Relaxed structures: P63/m Nb3Te4(10-10) on R-3m PtTe(0001)

4 cells of Nb3Te4(10-10) on 11 of PtTe(0001), with [1-210] along [41-50]; the film is strained by +0.2% and −5.0% in the plane and +2.5% along its normal. The learned potential PET-MAD placed the film on the substrate, for up to three pairs of terminations. DFT then relaxed up to 6 Å on each side of the interface, with the rest of the substrate held and the rest of the film rigid, and the same atoms of each slab alone.

The interface (48 Nb, 44 Pt and 108 Te atoms), relaxed in r2SCAN+rVV10:
200
Lattice="-1.98 10.2883 0 -13.8599 -3.4294 0 0 0 44.8" pbc="T T F"
Te -11.886 -0.003 7.269
Te -7.926 -0.003 7.269
Te -3.966 -0.003 7.269
Te -0.006 -0.002 7.269
Te -13.866 3.427 7.269
Te -9.905 3.427 7.269
Te -5.946 3.427 7.269
Te -1.986 3.427 7.269
Te -11.885 6.856 7.269
Te -7.926 6.856 7.269
Te -3.966 6.856 7.269
Pt -13.865 -1.146 8.503
Pt -9.905 -1.146 8.503
Pt -5.945 -1.146 8.503
Pt -11.885 2.284 8.503
Pt -7.925 2.284 8.503
Pt -3.965 2.284 8.503
Pt -13.865 5.713 8.503
Pt -9.905 5.713 8.503
Pt -5.945 5.713 8.503
Pt -1.985 5.713 8.503
Pt -3.965 9.143 8.503
Pt -11.884 -2.288 9.991
Pt -13.864 1.142 9.991
Pt -9.904 1.142 9.991
Pt -5.944 1.142 9.991
Pt -1.984 1.142 9.991
Pt -11.884 4.571 9.991
Pt -7.924 4.571 9.991
Pt -3.964 4.571 9.991
Pt -9.904 8.001 9.991
Pt -5.944 8.001 9.991
Pt -1.984 8.001 9.991
Te -11.883 0 11.244
Te -7.924 0 11.244
Te -3.964 0 11.244
Te -0.004 0 11.244
Te -13.864 3.43 11.244
Te -9.903 3.43 11.244
Te -5.944 3.43 11.244
Te -1.984 3.43 11.244
Te -11.883 6.859 11.244
Te -7.924 6.859 11.244
Te -3.964 6.859 11.244
Te -7.937 2.242 13.947
Te -5.935 5.674 13.949
Te -9.925 -1.158 14.038
Te -5.972 -1.221 13.984
Te -13.886 -1.113 14.03
Te -11.883 2.294 14.035
Te -3.995 2.27 13.955
Te -9.949 5.68 13.958
Te -1.96 5.74 13.985
Te -13.915 5.801 14.027
Te -3.996 9.175 13.976
Pt -5.954 1.071 15.195
Pt -11.938 4.622 15.244
Pt -7.93 4.565 15.17
Pt -3.925 4.571 15.184
Pt -5.932 7.956 15.205
Pt -2.023 8.032 15.233
Pt -11.934 -2.223 15.332
Pt -9.9 1.135 15.277
Pt -13.856 1.173 15.275
Pt -2.02 1.153 15.25
Pt -9.934 7.943 15.259
Pt -5.918 3.376 16.578
Pt -7.916 -0.088 16.717
Pt -3.99 -0.084 16.697
Pt -1.979 3.424 16.72
Pt -13.905 3.503 16.72
Pt -9.919 3.478 16.657
Pt -7.873 6.871 16.704
Pt -3.95 6.862 16.717
Pt -0.084 0.007 16.761
Pt -11.891 0.07 16.825
Pt -11.935 6.898 16.779
Te -7.939 2.252 17.75
Te -3.989 2.219 17.838
Te -5.908 5.596 17.916
Te -9.867 5.746 17.921
Te -5.943 -1.165 18.029
Te -13.877 -1.14 17.974
Te -9.916 -1.106 18.034
Te -11.915 2.521 18.045
Te -1.975 5.728 17.975
Te -13.954 5.758 18.014
Te -4.015 9.093 18.052
Nb -14.068 3.694 20.049
Nb -3.789 6.504 20.061
Nb -10.814 4.49 20.234
Nb -7.299 5.67 20.29
Te -13.605 1.087 20.73
Te -6.662 3.013 20.669
Te -3.226 3.87 20.668
Te -10.087 1.904 20.772
Te -2.332 8.361 21.496
Te -5.883 7.617 21.613
Te -12.838 5.673 21.654
Te -9.486 6.612 21.676
Nb -8.79 3.93 22.142
Nb -5.277 4.918 22.133
Nb -1.811 5.709 22.149
Nb -12.238 2.999 22.204
Te -11.777 0.633 23.803
Te -8.301 1.515 23.798
Te -4.85 2.394 23.778
Te -1.391 3.242 23.781
Te -14.096 3.313 24.317
Te -10.628 4.157 24.318
Te -7.157 5.049 24.293
Te -3.682 5.922 24.291
Te -12.992 -2.901 24.363
Te -9.537 -2.05 24.372
Te -6.067 -1.199 24.361
Te -2.589 -0.326 24.361
Nb -12.782 5.829 24.872
Nb -9.331 6.685 24.865
Nb -5.841 7.562 24.87
Nb -2.373 8.421 24.878
Nb -13.373 -0.382 25.819
Nb -9.908 0.475 25.819
Nb -6.443 1.333 25.819
Nb -2.978 2.19 25.819
Nb -12.08 2.293 26.024
Nb -8.615 3.151 26.024
Nb -5.15 4.008 26.024
Nb -1.685 4.866 26.024
Nb -14.668 6.381 26.974
Nb -11.203 7.239 26.974
Nb -7.738 8.096 26.974
Nb -4.273 8.954 26.974
Te -12.479 4.819 27.462
Te -9.014 5.676 27.462
Te -5.549 6.534 27.462
Te -2.084 7.391 27.462
Te -11.374 -1.37 27.563
Te -7.909 -0.513 27.563
Te -4.444 0.344 27.563
Te -0.979 1.202 27.563
Te -13.682 1.258 28.069
Te -10.217 2.116 28.069
Te -6.753 2.973 28.069
Te -3.288 3.83 28.069
Nb -13.229 -1.179 29.758
Nb -9.764 -0.321 29.758
Nb -6.299 0.536 29.758
Nb -2.834 1.393 29.758
Te -14.614 6.402 30.061
Te -11.149 7.259 30.061
Te -7.684 8.116 30.061
Te -4.219 8.974 30.061
Te -11.829 0.656 31.325
Te -8.364 1.513 31.325
Te -4.899 2.37 31.325
Te -1.434 3.228 31.325
Nb -11.234 -2.052 31.628
Nb -7.769 -1.194 31.628
Nb -4.304 -0.337 31.628
Nb -0.839 0.52 31.628
Te -12.805 5.857 33.434
Te -9.34 6.714 33.434
Te -5.875 7.571 33.434
Te -2.41 8.429 33.434
Te -14.013 2.35 33.721
Te -10.548 3.207 33.721
Te -7.083 4.064 33.721
Te -3.618 4.922 33.721
Te -13.111 -1.78 33.806
Te -9.646 -0.923 33.806
Te -6.181 -0.066 33.806
Te -2.716 0.792 33.806
Nb -11.811 0.764 34.311
Nb -8.346 1.621 34.311
Nb -4.881 2.479 34.311
Nb -1.416 3.336 34.311
Nb -14.394 4.786 35.467
Nb -10.929 5.643 35.467
Nb -7.464 6.501 35.467
Nb -3.999 7.358 35.467
Nb -11.115 -2.684 35.583
Nb -7.65 -1.826 35.583
Nb -4.185 -0.969 35.583
Nb -0.72 -0.112 35.583
Nb -13.745 1.462 36.281
Nb -10.28 2.32 36.281
Nb -6.816 3.177 36.281
Nb -3.351 4.035 36.281
Te -11.564 -0.041 37.028
Te -8.099 0.816 37.028
Te -4.634 1.673 37.028
Te -1.169 2.531 37.028
Te -12.411 3.812 37.299
Te -8.946 4.669 37.299
Te -5.481 5.527 37.299
Te -2.016 6.384 37.299
Te -14.685 6.557 37.583
Te -11.221 7.414 37.583
Te -7.756 8.272 37.583
Te -4.291 9.129 37.583

The strained slab of P63/m Nb3Te4(10-10) alone (48 Nb and 64 Te atoms), relaxed in r2SCAN+rVV10:
112
Lattice="-1.98 10.2883 0 -13.8599 -3.4294 0 0 0 30.24" pbc="T T F"
Te -13.646 1.221 6.515
Te -10.181 2.078 6.515
Te -6.716 2.936 6.515
Nb -14.242 3.84 6.503
Te -3.251 3.793 6.515
Nb -10.777 4.698 6.504
Nb -7.312 5.555 6.504
Nb -3.847 6.412 6.504
Te -12.875 5.806 7.882
Te -9.41 6.663 7.882
Te -5.945 7.52 7.882
Te -2.48 8.378 7.882
Nb -12.252 3.054 8.157
Nb -8.787 3.911 8.157
Nb -5.322 4.769 8.157
Nb -1.857 5.626 8.157
Te -11.814 0.644 9.908
Te -8.349 1.502 9.908
Te -4.884 2.359 9.908
Te -1.419 3.217 9.908
Te -14.112 3.284 10.416
Te -10.647 4.142 10.416
Te -7.182 4.999 10.416
Te -3.718 5.856 10.416
Te -13.024 -2.915 10.516
Te -9.559 -2.057 10.516
Te -6.094 -1.2 10.516
Te -2.629 -0.343 10.516
Nb -12.803 5.812 11.005
Nb -9.339 6.669 11.005
Nb -5.874 7.527 11.005
Nb -2.409 8.384 11.005
Nb -13.407 -0.4 11.948
Nb -9.942 0.458 11.948
Nb -6.477 1.315 11.948
Nb -3.012 2.172 11.948
Nb -12.115 2.276 12.153
Nb -8.65 3.133 12.153
Nb -5.185 3.99 12.153
Nb -1.72 4.848 12.153
Nb -14.703 6.364 13.104
Nb -11.238 7.221 13.104
Nb -7.773 8.078 13.104
Nb -4.308 8.936 13.104
Te -12.514 4.801 13.591
Te -9.049 5.658 13.591
Te -5.584 6.516 13.591
Te -2.119 7.373 13.591
Te -11.409 -1.388 13.692
Te -7.944 -0.531 13.692
Te -4.479 0.326 13.692
Te -1.014 1.184 13.692
Te -13.717 1.24 14.198
Te -10.252 2.098 14.198
Te -6.787 2.955 14.198
Te -3.322 3.813 14.198
Nb -13.264 -1.197 15.887
Nb -9.799 -0.339 15.887
Nb -6.334 0.518 15.887
Nb -2.869 1.375 15.887
Te -14.648 6.384 16.19
Te -11.183 7.241 16.19
Te -7.718 8.099 16.19
Te -4.253 8.956 16.19
Te -11.863 0.638 17.454
Te -8.398 1.495 17.454
Te -4.933 2.352 17.454
Te -1.468 3.21 17.454
Nb -11.269 -2.07 17.757
Nb -7.804 -1.212 17.757
Nb -4.339 -0.355 17.757
Nb -0.874 0.502 17.757
Te -12.839 5.839 19.563
Te -9.374 6.696 19.563
Te -5.909 7.553 19.563
Te -2.445 8.411 19.563
Te -14.048 2.332 19.85
Te -10.583 3.189 19.85
Te -7.118 4.047 19.85
Te -3.653 4.904 19.85
Te -13.146 -1.798 19.936
Te -9.681 -0.941 19.936
Te -6.216 -0.083 19.936
Te -2.751 0.774 19.936
Nb -11.846 0.746 20.44
Nb -8.381 1.603 20.44
Nb -4.916 2.461 20.44
Nb -1.451 3.318 20.44
Nb -14.429 4.768 21.596
Nb -10.964 5.625 21.596
Nb -7.499 6.483 21.596
Nb -4.034 7.34 21.596
Nb -11.15 -2.702 21.712
Nb -7.685 -1.844 21.712
Nb -4.22 -0.987 21.712
Nb -0.755 -0.13 21.712
Nb -13.78 1.445 22.41
Nb -10.315 2.302 22.41
Nb -6.85 3.159 22.41
Nb -3.385 4.017 22.41
Te -11.598 -0.059 23.157
Te -8.133 0.798 23.157
Te -4.668 1.656 23.157
Te -1.204 2.513 23.157
Te -12.446 3.794 23.428
Te -8.981 4.652 23.428
Te -5.516 5.509 23.428
Te -2.051 6.366 23.428
Te -14.72 6.539 23.712
Te -11.255 7.396 23.712
Te -7.79 8.254 23.712
Te -4.325 9.111 23.712

The interface (48 Nb, 44 Pt and 108 Te atoms), relaxed in r2SCAN+rVV10:
200
Lattice="-1.98 10.2883 0 -13.8599 -3.4294 0 0 0 44.8" pbc="T T F"
Te -11.886 -0.003 7.002
Te -7.926 -0.003 7.002
Te -3.966 -0.003 7.002
Te -0.006 -0.002 7.002
Te -13.866 3.427 7.002
Te -9.905 3.427 7.002
Te -5.946 3.427 7.002
Te -1.986 3.427 7.002
Te -11.885 6.856 7.002
Te -7.926 6.856 7.002
Te -3.966 6.856 7.002
Pt -13.865 -1.146 8.237
Pt -9.905 -1.146 8.237
Pt -5.945 -1.146 8.237
Pt -11.885 2.284 8.237
Pt -7.925 2.284 8.237
Pt -3.965 2.284 8.237
Pt -13.865 5.713 8.237
Pt -9.905 5.713 8.237
Pt -5.945 5.713 8.237
Pt -1.985 5.713 8.237
Pt -3.965 9.143 8.237
Pt -11.884 -2.288 9.724
Pt -13.864 1.142 9.724
Pt -9.904 1.142 9.724
Pt -5.944 1.142 9.724
Pt -1.984 1.142 9.724
Pt -11.884 4.571 9.724
Pt -7.924 4.571 9.724
Pt -3.964 4.571 9.724
Pt -9.904 8.001 9.724
Pt -5.944 8.001 9.724
Pt -1.984 8.001 9.724
Te -11.883 0 10.977
Te -7.924 0 10.977
Te -3.964 0 10.977
Te -0.004 0 10.977
Te -13.864 3.43 10.977
Te -9.903 3.43 10.977
Te -5.944 3.43 10.977
Te -1.984 3.43 10.977
Te -11.883 6.859 10.977
Te -7.924 6.859 10.977
Te -3.964 6.859 10.977
Te -13.866 -1.184 13.717
Te -9.916 -1.141 13.749
Te -5.965 -1.137 13.737
Te -11.875 2.297 13.717
Te -7.945 2.307 13.738
Te -3.986 2.255 13.716
Te -13.838 5.714 13.691
Te -9.883 5.742 13.727
Te -5.923 5.708 13.715
Te -1.957 5.684 13.687
Te -3.96 9.122 13.685
Pt -13.836 1.105 14.946
Pt -3.933 4.548 14.948
Pt -5.942 8.011 14.947
Pt -1.956 7.995 14.909
Pt -11.883 -2.31 14.976
Pt -9.915 1.145 14.986
Pt -5.978 1.149 14.986
Pt -1.997 1.109 14.95
Pt -11.858 4.598 14.958
Pt -7.907 4.601 14.983
Pt -9.915 8.017 14.999
Pt -3.988 0.005 16.44
Pt -13.835 3.415 16.375
Pt -9.892 3.445 16.447
Pt -1.947 3.384 16.426
Pt -3.93 6.862 16.37
Pt -1.99 10.264 16.426
Pt -11.873 -0.032 16.463
Pt -7.952 0.015 16.49
Pt -5.919 3.44 16.456
Pt -11.884 6.871 16.487
Pt -7.912 6.904 16.459
Te -11.878 2.272 17.65
Te -13.877 5.673 17.639
Te -1.962 5.699 17.582
Te -5.909 5.761 17.616
Te -3.993 9.128 17.628
Te -13.838 -1.192 17.709
Te -5.967 -1.097 17.72
Te -7.908 2.322 17.692
Te -3.933 2.291 17.679
Te -9.877 5.734 17.667
Te -9.908 -1.141 17.771
Te -14.333 3.277 20.689
Te -10.915 4.114 20.676
Te -7.44 4.944 20.65
Te -3.933 5.822 20.667
Te -9.693 7.686 20.95
Te -13.164 6.841 20.991
Te -6.199 8.54 20.952
Te -2.741 9.411 20.989
Te -12.032 0.443 21.231
Te -8.558 1.281 21.234
Te -1.644 3.011 21.247
Te -5.1 2.134 21.25
Nb -13.312 -1.934 21.934
Nb -9.847 -1.089 21.913
Nb -6.373 -0.245 21.924
Nb -2.908 0.623 21.943
Nb -5.545 4.74 22.635
Nb -12.478 3.025 22.698
Nb -9.033 3.871 22.655
Nb -2.058 5.61 22.676
Nb -7.721 6.713 22.75
Nb -14.64 5.011 22.808
Nb -11.193 5.864 22.782
Nb -4.238 7.575 22.779
Nb -11.773 -0.437 23.925
Nb -8.305 0.409 23.927
Nb -4.852 1.26 23.941
Nb -1.389 2.129 23.939
Te -13.941 1.245 24.437
Te -10.466 2.102 24.431
Te -7.01 2.963 24.418
Te -3.555 3.82 24.422
Te -13.039 -2.871 24.505
Te -9.576 -2.021 24.491
Te -6.111 -1.18 24.499
Te -2.644 -0.315 24.512
Te -12.757 4.766 24.84
Te -9.294 5.612 24.801
Te -5.836 6.464 24.792
Te -2.368 7.332 24.831
Nb -12.351 2.403 26.618
Nb -8.886 3.26 26.618
Nb -5.421 4.117 26.618
Nb -1.956 4.975 26.618
Te -11.755 -0.305 26.921
Te -8.29 0.552 26.921
Te -4.825 1.41 26.921
Te -1.36 2.267 26.921
Te -14.415 3.38 28.186
Te -10.95 4.237 28.186
Te -7.485 5.094 28.186
Te -4.02 5.952 28.186
Nb -13.821 0.672 28.488
Nb -10.356 1.53 28.488
Nb -6.891 2.387 28.488
Nb -3.426 3.244 28.488
Te -13.367 -1.764 30.176
Te -9.902 -0.907 30.176
Te -6.437 -0.049 30.176
Te -2.972 0.808 30.176
Te -12.21 1.723 30.683
Te -8.746 2.58 30.683
Te -5.281 3.437 30.683
Te -1.816 4.295 30.683
Te -13.087 5.819 30.786
Te -9.622 6.677 30.786
Te -6.157 7.534 30.786
Te -2.692 8.392 30.786
Nb -14.363 3.4 31.275
Nb -10.898 4.258 31.275
Nb -7.433 5.115 31.275
Nb -3.968 5.972 31.275
Nb -11.504 -1.945 32.221
Nb -8.039 -1.087 32.221
Nb -4.574 -0.23 32.221
Nb -1.109 0.627 32.221
Nb -13.677 -0.127 32.427
Nb -10.212 0.731 32.427
Nb -6.747 1.588 32.427
Nb -3.282 2.446 32.427
Nb -12.787 4.837 33.382
Nb -9.322 5.694 33.382
Nb -5.857 6.551 33.382
Nb -2.392 7.409 33.382
Te -14.058 2.427 33.881
Te -10.593 3.285 33.881
Te -7.128 4.142 33.881
Te -3.663 4.999 33.881
Te -14.952 6.506 33.97
Te -11.487 7.364 33.97
Te -8.022 8.221 33.97
Te -4.557 9.078 33.97
Te -11.809 -0.279 34.463
Te -8.343 0.578 34.463
Te -4.878 1.436 34.463
Te -1.414 2.293 34.463
Nb -11.361 -2.737 36.197
Nb -7.896 -1.88 36.197
Nb -4.431 -1.023 36.197
Nb -0.966 -0.165 36.197
Te -12.699 4.767 36.521
Te -9.234 5.624 36.521
Te -5.769 6.482 36.521
Te -2.304 7.339 36.521
Te -13.443 -1.728 37.843
Te -9.977 -0.871 37.843
Te -6.513 -0.013 37.843
Te -3.047 0.844 37.843
Nb -14.816 5.943 37.844
Nb -11.351 6.801 37.844
Nb -7.886 7.658 37.844
Nb -4.421 8.515 37.844

The strained slab of P63/m Nb3Te4(10-10) alone (48 Nb and 64 Te atoms), relaxed in r2SCAN+rVV10:
112
Lattice="-1.98 10.2883 0 -13.8599 -3.4294 0 0 0 30.24" pbc="T T F"
Te -14.348 3.274 6.481
Te -10.884 4.131 6.481
Te -7.418 4.988 6.481
Te -3.954 5.846 6.481
Te -13.163 6.837 6.806
Te -9.698 7.695 6.806
Te -6.233 8.552 6.806
Te -2.768 9.409 6.806
Te -12.018 0.41 7.125
Te -8.554 1.267 7.125
Te -5.088 2.125 7.126
Te -1.624 2.982 7.125
Nb -13.301 -1.969 7.837
Nb -9.836 -1.112 7.837
Nb -6.371 -0.254 7.837
Nb -2.906 0.603 7.837
Nb -12.473 3.036 8.495
Nb -9.008 3.893 8.495
Nb -5.543 4.751 8.495
Nb -2.078 5.608 8.495
Nb -14.654 4.985 8.619
Nb -11.189 5.843 8.619
Nb -7.724 6.7 8.619
Nb -4.26 7.557 8.619
Nb -11.781 -0.455 9.823
Nb -8.316 0.402 9.823
Nb -4.851 1.26 9.823
Nb -1.386 2.117 9.823
Te -13.944 1.249 10.283
Te -10.479 2.106 10.283
Te -7.014 2.964 10.283
Te -3.549 3.821 10.283
Te -13.04 -2.904 10.4
Te -9.575 -2.047 10.4
Te -6.11 -1.19 10.4
Te -2.645 -0.332 10.401
Te -12.767 4.744 10.659
Te -9.302 5.602 10.659
Te -5.837 6.459 10.66
Te -2.372 7.316 10.659
Nb -12.357 2.402 12.483
Nb -8.892 3.26 12.483
Nb -5.427 4.117 12.483
Nb -1.962 4.974 12.483
Te -11.762 -0.305 12.786
Te -8.297 0.552 12.786
Te -4.832 1.409 12.786
Te -1.367 2.267 12.786
Te -14.422 3.379 14.05
Te -10.957 4.237 14.05
Te -7.492 5.094 14.05
Te -4.027 5.952 14.05
Nb -13.827 0.672 14.353
Nb -10.363 1.529 14.353
Nb -6.897 2.387 14.353
Nb -3.433 3.244 14.353
Te -13.374 -1.765 16.041
Te -9.909 -0.907 16.041
Te -6.444 -0.05 16.041
Te -2.979 0.808 16.041
Te -12.217 1.722 16.548
Te -8.752 2.58 16.548
Te -5.287 3.437 16.548
Te -1.822 4.294 16.548
Te -13.094 5.819 16.65
Te -9.629 6.676 16.65
Te -6.164 7.534 16.65
Te -2.699 8.391 16.65
Nb -14.369 3.4 17.14
Nb -10.904 4.257 17.14
Nb -7.439 5.115 17.14
Nb -3.974 5.972 17.14
Nb -11.511 -1.945 18.085
Nb -8.046 -1.088 18.085
Nb -4.581 -0.23 18.085
Nb -1.116 0.627 18.085
Nb -13.684 -0.127 18.291
Nb -10.219 0.73 18.291
Nb -6.754 1.588 18.291
Nb -3.289 2.445 18.291
Nb -12.793 4.836 19.247
Nb -9.328 5.694 19.247
Nb -5.863 6.551 19.247
Nb -2.398 7.408 19.247
Te -14.065 2.427 19.745
Te -10.6 3.284 19.745
Te -7.135 4.142 19.745
Te -3.67 4.999 19.745
Te -14.958 6.506 19.835
Te -11.493 7.363 19.835
Te -8.028 8.221 19.835
Te -4.563 9.078 19.835
Te -11.815 -0.279 20.327
Te -8.35 0.578 20.327
Te -4.885 1.435 20.327
Te -1.42 2.293 20.327
Nb -11.368 -2.738 22.062
Nb -7.903 -1.88 22.062
Nb -4.438 -1.023 22.062
Nb -0.973 -0.166 22.062
Te -12.706 4.767 22.385
Te -9.241 5.624 22.385
Te -5.776 6.481 22.385
Te -2.311 7.339 22.385
Te -13.449 -1.728 23.707
Te -9.984 -0.871 23.707
Te -6.519 -0.014 23.707
Te -3.054 0.844 23.707
Nb -14.823 5.943 23.709
Nb -11.358 6.801 23.709
Nb -7.893 7.658 23.709
Nb -4.428 8.515 23.709
